Crystal record: BaCa2PAs (P4mm)

The formula and the starting structure were drawn at random, so another structure may well be more stable.

Method
GPAW relaxed the cell in PBE, with GPAW's PBE PAW data sets, plane waves to 550 eV, Gaussian smearing of 0.02 eV. That geometry also served for the hybrid HSE06 (VASP). A copy was also relaxed with the machine-learned potential PET-OMat-S+D3(BJ).

Computing times, on virtual CPUs of a shared server
Method | k-points | One run
PBE (GPAW) | 5×5×4 | 43 s on 2 CPUs
r2SCAN (GPAW) | 5×5×4 | 2.8 min on 2 CPUs
HSE06 (VASP) | 3×3×2 | not given
PET-OMat-S+D3(BJ) | n/a | under 1 s on 1 CPU
One run is the wall time to compute the 5-atom cell from scratch, at fixed geometry with those k-points, plus any analysis of its bands, orbitals and charges, which differs between methods.

The HSE06 k-mesh misses a band edge, which was reached by a step of 0.17 eV along the PBE bands. The formation energy's elemental references include orthorhombic P.

Properties
Band gap (eV): PBE gives 1.65, HSE06 gives 2.31
Formation energy (eV/atom): PBE gives −1.038, PET-OMat-S+D3(BJ) gives −1.002
Volume per atom (Å³): PBE gives 36.72, PET-OMat-S+D3(BJ) gives 35.33
Bulk modulus (GPa): PBE gives 28, PET-OMat-S+D3(BJ) gives 28
Harmonic-mean electron mass (m_e): PBE gives 0.312
Shear modulus (GPa): PBE gives 9, PET-OMat-S+D3(BJ) gives 8

In PBE the gap is indirect; the valence edge is mainly As p.

Stability
At 0 K, PBE finds no imaginary vibration at the zone centre.

Structure
The crystal is tetragonal (P4mm). Its primitive cell in JSON:
{"lattice_angstrom": [[5.0414, 0.0, 0.0], [0.0, 5.0414, 0.0], [0.0, 0.0, 7.2239]], "species": ["P", "Ca", "Ca", "As", "Ba"], "fractional": [[0.5, 0.5, 0.4026], [0.0, 0.5, 0.5576], [0.5, 0.0, 0.5576], [0.0, 0.0, 0.8003], [0.5, 0.5, 0.9821]]}

Ca has 2 As at 3.07 and 2 P at 2.76 Å.